Relaxed structures: R-3m Sr2NI(10-11) on Fd-3m Si(100)

4 cells of Sr2NI(10-11) on 8 of Si(100), with [01-1-1] along [011]; the film is strained by −0.9% and −4.6% in the plane and +1.6% along its normal. The learned potential PET-MAD placed the film on the substrate, for up to three pairs of terminations. DFT then relaxed up to 6 Å on each side of the interface, with the rest of the substrate held and the rest of the film rigid, and the same atoms of each slab alone.

The interface (16 H, 24 I, 24 N, 136 Si and 48 Sr atoms), relaxed in r2SCAN+rVV10:
248
Lattice="-7.6806 0 0 -3.8403 -15.3612 0 0 0 60.48" pbc="T T F"
H -9.598 -13.702 7.126
H -5.758 -13.702 7.126
H -9.598 -9.861 7.126
H -5.758 -9.861 7.126
H -5.758 -6.021 7.126
H -1.918 -6.021 7.126
H -5.758 -2.181 7.126
H -1.918 -2.181 7.126
H -9.606 -11.671 8.276
H -5.766 -11.671 8.276
H -9.606 -7.83 8.276
H -5.766 -7.83 8.276
H -5.766 -3.99 8.276
H -1.926 -3.99 8.276
H -5.766 -0.15 8.276
H -1.926 -0.15 8.276
Si -9.601 -13.138 8.5
Si -5.761 -13.138 8.5
Si -9.601 -9.298 8.5
Si -5.761 -9.298 8.5
Si -5.761 -5.457 8.5
Si -1.92 -5.457 8.5
Si -5.761 -1.617 8.5
Si -1.92 -1.617 8.5
Si -7.682 -13.466 9.791
Si -3.842 -13.466 9.791
Si -7.682 -9.625 9.791
Si -3.842 -9.625 9.791
Si -7.682 -5.785 9.791
Si -3.842 -5.785 9.791
Si -7.682 -1.945 9.791
Si -3.842 -1.945 9.791
Si -7.68 -11.543 11.147
Si -3.84 -11.543 11.147
Si -7.68 -7.703 11.147
Si -3.84 -7.703 11.147
Si -7.68 -3.863 11.147
Si -3.84 -3.863 11.147
Si -7.68 -0.022 11.147
Si -3.84 -0.022 11.147
Si -9.601 -15.359 12.503
Si -5.761 -15.359 12.503
Si -9.601 -11.519 12.503
Si -5.761 -11.519 12.503
Si -5.761 -7.679 12.503
Si -1.921 -7.679 12.503
Si -5.761 -3.838 12.503
Si -1.921 -3.838 12.503
Si -9.601 -13.441 13.858
Si -5.76 -13.441 13.858
Si -9.601 -9.601 13.858
Si -5.76 -9.601 13.858
Si -5.76 -5.76 13.858
Si -1.92 -5.76 13.858
Si -5.76 -1.92 13.858
Si -1.92 -1.92 13.858
Si -7.681 -13.441 15.216
Si -3.84 -13.441 15.216
Si -7.681 -9.601 15.216
Si -3.84 -9.601 15.216
Si -7.681 -5.76 15.216
Si -3.84 -5.76 15.216
Si -7.681 -1.92 15.216
Si -3.84 -1.92 15.216
Si -7.681 -11.521 16.574
Si -3.84 -11.521 16.574
Si -7.681 -7.681 16.574
Si -3.84 -7.681 16.574
Si -7.681 -3.84 16.574
Si -3.84 -3.84 16.574
Si -3.84 0 16.574
Si 0 0 16.574
Si -9.601 -11.521 17.931
Si -5.76 -11.521 17.931
Si -5.76 -7.681 17.931
Si -1.92 -7.681 17.931
Si -5.76 -3.84 17.931
Si -1.92 -3.84 17.931
Si -5.76 0 17.931
Si -1.92 0 17.931
Si -9.601 -13.441 19.289
Si -5.76 -13.441 19.289
Si -9.601 -9.601 19.289
Si -5.76 -9.601 19.289
Si -5.76 -5.76 19.289
Si -1.92 -5.76 19.289
Si -5.76 -1.92 19.289
Si -1.92 -1.92 19.289
Si -7.681 -13.441 20.647
Si -3.84 -13.441 20.647
Si -7.681 -9.601 20.647
Si -3.84 -9.601 20.647
Si -7.681 -5.76 20.647
Si -3.84 -5.76 20.647
Si -7.681 -1.92 20.647
Si -3.84 -1.92 20.647
Si -7.681 -11.521 22.005
Si -3.84 -11.521 22.005
Si -7.681 -7.681 22.005
Si -3.84 -7.681 22.005
Si -7.681 -3.84 22.005
Si -3.84 -3.84 22.005
Si -3.84 0 22.005
Si 0 0 22.005
Si -9.601 -11.521 23.362
Si -5.76 -11.521 23.362
Si -5.76 -7.681 23.362
Si -1.92 -7.681 23.362
Si -5.76 -3.84 23.362
Si -1.92 -3.84 23.362
Si -5.76 0 23.362
Si -1.92 0 23.362
Si -9.601 -13.441 24.72
Si -5.76 -13.441 24.72
Si -9.601 -9.601 24.72
Si -5.76 -9.601 24.72
Si -5.76 -5.76 24.72
Si -1.92 -5.76 24.72
Si -5.76 -1.92 24.72
Si -1.92 -1.92 24.72
Si -3.831 -13.419 26.034
Si -7.684 -1.933 26.011
Si -7.691 -9.696 26.088
Si -3.829 -9.507 26.074
Si -7.679 -5.868 26.076
Si -3.837 -5.688 26.091
Si -7.683 -13.443 26.159
Si -3.846 -1.913 26.151
Si -3.835 -11.466 27.328
Si -7.739 -3.876 27.288
Si -0.015 -0.015 27.332
Si -7.661 -7.826 27.46
Si -3.824 -7.568 27.466
Si -7.698 -11.538 27.587
Si -3.801 -3.823 27.558
Si -3.883 -0.002 27.561
Si -5.872 -3.851 28.716
Si -5.648 -11.368 28.791
Si -5.727 -7.792 28.838
Si -9.562 -7.638 28.847
Si -1.851 -0.076 28.773
Si -9.727 -15.291 28.878
Si -9.727 -11.583 28.872
Si -1.788 -3.886 28.856
Si -5.03 -13.409 29.742
Si -6.759 -1.93 29.703
Si -2.79 -9.59 29.848
Si -6.55 -5.808 29.811
Si -10.331 -13.454 30.237
Si -8.932 -5.787 30.207
Si -1.395 -1.93 30.185
Si -5.154 -9.589 30.326
I -6.517 -13.303 31.907
I -5.009 -5.514 31.927
Sr -3.309 -11.639 32.824
Sr -2.323 -7.706 32.794
Sr -1.297 -3.968 32.862
Sr -0.3 -0.14 32.852
N -9.448 -9.977 34.02
N -10.352 -13.844 34.124
N -8.486 -6.17 34.118
N -7.44 -2.324 34.101
Sr -8.425 -12.307 34.794
Sr -7.47 -8.451 34.759
Sr -6.51 -4.643 34.861
Sr -5.524 -0.775 34.88
I -3.516 -3.378 35.291
I -6.388 -14.919 35.427
I -5.454 -11.042 35.351
I -4.49 -7.243 35.421
Sr -3.507 -13.611 36.406
Sr -2.535 -9.787 36.368
Sr -1.601 -5.964 36.419
Sr -0.62 -2.115 36.401
N -9.26 -12.075 37.327
N -8.306 -8.251 37.326
N -6.377 -0.565 37.346
N -7.346 -4.401 37.359
Sr -8.378 -14.353 38.246
Sr -7.418 -10.513 38.246
Sr -6.458 -6.673 38.246
Sr -5.498 -2.832 38.246
I -5.432 -13.087 39.031
I -4.472 -9.246 39.031
I -3.512 -5.406 39.031
I -2.552 -1.566 39.031
Sr -10.165 -11.834 39.811
Sr -9.205 -7.993 39.811
Sr -8.245 -4.153 39.811
Sr -7.285 -0.313 39.811
N -9.273 -14.116 40.772
N -8.313 -10.276 40.772
N -7.353 -6.436 40.772
N -6.393 -2.595 40.772
Sr -7.424 -12.559 41.73
Sr -6.464 -8.719 41.73
Sr -5.504 -4.879 41.73
Sr -4.544 -1.039 41.73
I -5.438 -15.133 42.515
I -4.478 -11.293 42.515
I -3.518 -7.453 42.515
I -2.557 -3.612 42.515
Sr -10.171 -13.88 43.295
Sr -9.211 -10.04 43.295
Sr -8.251 -6.199 43.295
Sr -7.291 -2.359 43.295
N -8.319 -12.323 44.256
N -7.359 -8.482 44.256
N -6.399 -4.642 44.256
N -5.439 -0.802 44.256
Sr -7.43 -14.606 45.214
Sr -6.47 -10.766 45.214
Sr -5.51 -6.926 45.214
Sr -4.549 -3.085 45.214
I -4.483 -13.34 45.999
I -3.523 -9.499 45.999
I -2.563 -5.659 45.999
I -1.603 -1.819 45.999
Sr -9.217 -12.086 46.779
Sr -8.257 -8.246 46.779
Sr -7.297 -4.406 46.779
Sr -6.337 -0.566 46.779
N -8.333 -14.355 47.69
N -7.368 -10.515 47.707
N -6.412 -6.675 47.69
N -5.448 -2.835 47.707
Sr -6.435 -12.829 48.608
Sr -5.457 -8.935 48.63
Sr -4.515 -5.148 48.608
Sr -3.537 -1.254 48.63
I -3.474 -11.531 49.566
I -2.519 -7.73 49.594
I -1.554 -3.85 49.566
I -0.599 -0.05 49.594
Sr -8.165 -10.294 50.191
Sr -6.245 -2.614 50.191
Sr -9.21 -14.124 50.362
Sr -7.29 -6.444 50.362
N -7.186 -12.604 50.984
N -6.187 -8.773 51.02
N -5.265 -4.923 50.984
N -4.267 -1.092 51.02
Sr -5.589 -11.038 52.05
Sr -3.669 -3.358 52.05
Sr -6.535 -14.737 52.08
Sr -4.615 -7.056 52.08
I -3.663 -13.504 53.356
I -1.743 -5.823 53.356

The strained slab of R-3m Sr2NI(10-11) alone (24 I, 24 N and 48 Sr atoms), relaxed in r2SCAN+rVV10:
96
Lattice="-7.6806 0 0 -3.8403 -15.3612 0 0 0 35.84" pbc="T T F"
I -6.217 -12.983 7.044
I -4.303 -5.301 7.048
Sr -3.365 -11.737 8.364
Sr -2.375 -7.761 8.386
Sr -1.449 -4.055 8.365
Sr -0.454 -0.08 8.385
N -9.478 -10.026 9.436
N -7.559 -2.346 9.435
N -10.397 -13.869 9.473
N -8.478 -6.187 9.473
Sr -8.382 -12.343 10.084
Sr -6.462 -4.663 10.078
Sr -7.492 -8.493 10.257
Sr -5.572 -0.812 10.257
I -6.425 -14.934 10.838
I -5.464 -11.061 10.814
I -4.505 -7.253 10.839
I -3.545 -3.38 10.816
Sr -3.473 -13.643 11.831
Sr -2.531 -9.854 11.808
Sr -1.552 -5.961 11.831
Sr -0.611 -2.175 11.808
N -9.249 -12.113 12.744
N -8.289 -8.275 12.725
N -7.33 -4.433 12.746
N -6.368 -0.594 12.724
Sr -8.363 -14.385 13.656
Sr -7.403 -10.545 13.656
Sr -6.443 -6.705 13.656
Sr -5.483 -2.864 13.656
I -5.416 -13.119 14.44
I -4.456 -9.278 14.44
I -3.496 -5.438 14.44
I -2.536 -1.598 14.44
Sr -10.15 -11.866 15.221
Sr -9.19 -8.025 15.221
Sr -8.23 -4.185 15.221
Sr -7.27 -0.345 15.221
N -9.258 -14.148 16.181
N -8.298 -10.308 16.181
N -7.338 -6.468 16.181
N -6.378 -2.627 16.181
Sr -7.408 -12.591 17.14
Sr -6.448 -8.751 17.14
Sr -5.488 -4.911 17.14
Sr -4.528 -1.071 17.14
I -5.422 -15.165 17.924
I -4.462 -11.325 17.924
I -3.502 -7.485 17.924
I -2.542 -3.644 17.924
Sr -10.156 -13.912 18.705
Sr -9.196 -10.072 18.705
Sr -8.235 -6.231 18.705
Sr -7.275 -2.391 18.705
N -8.304 -12.355 19.665
N -7.343 -8.514 19.665
N -6.383 -4.674 19.665
N -5.423 -0.834 19.665
Sr -7.414 -14.638 20.624
Sr -6.454 -10.798 20.624
Sr -5.494 -6.957 20.624
Sr -4.534 -3.117 20.624
I -4.468 -13.372 21.408
I -3.508 -9.531 21.408
I -2.548 -5.691 21.408
I -1.587 -1.851 21.408
Sr -9.201 -12.118 22.189
Sr -8.241 -8.278 22.189
Sr -7.281 -4.438 22.189
Sr -6.321 -0.598 22.189
N -8.317 -14.387 23.1
N -7.352 -10.547 23.117
N -6.397 -6.707 23.1
N -5.432 -2.867 23.117
Sr -6.42 -12.861 24.017
Sr -5.441 -8.967 24.039
Sr -4.5 -5.18 24.017
Sr -3.521 -1.286 24.039
I -3.459 -11.563 24.976
I -2.504 -7.762 25.003
I -1.539 -3.882 24.976
I -0.584 -0.082 25.003
Sr -8.15 -10.326 25.601
Sr -6.229 -2.646 25.601
Sr -9.195 -14.156 25.771
Sr -7.275 -6.476 25.771
N -7.17 -12.636 26.393
N -6.171 -8.805 26.429
N -5.25 -4.955 26.393
N -4.251 -1.124 26.429
Sr -6.52 -14.769 27.489
Sr -5.573 -11.07 27.459
Sr -4.6 -7.088 27.489
Sr -3.653 -3.39 27.459
I -3.648 -13.536 28.766
I -1.728 -5.855 28.766
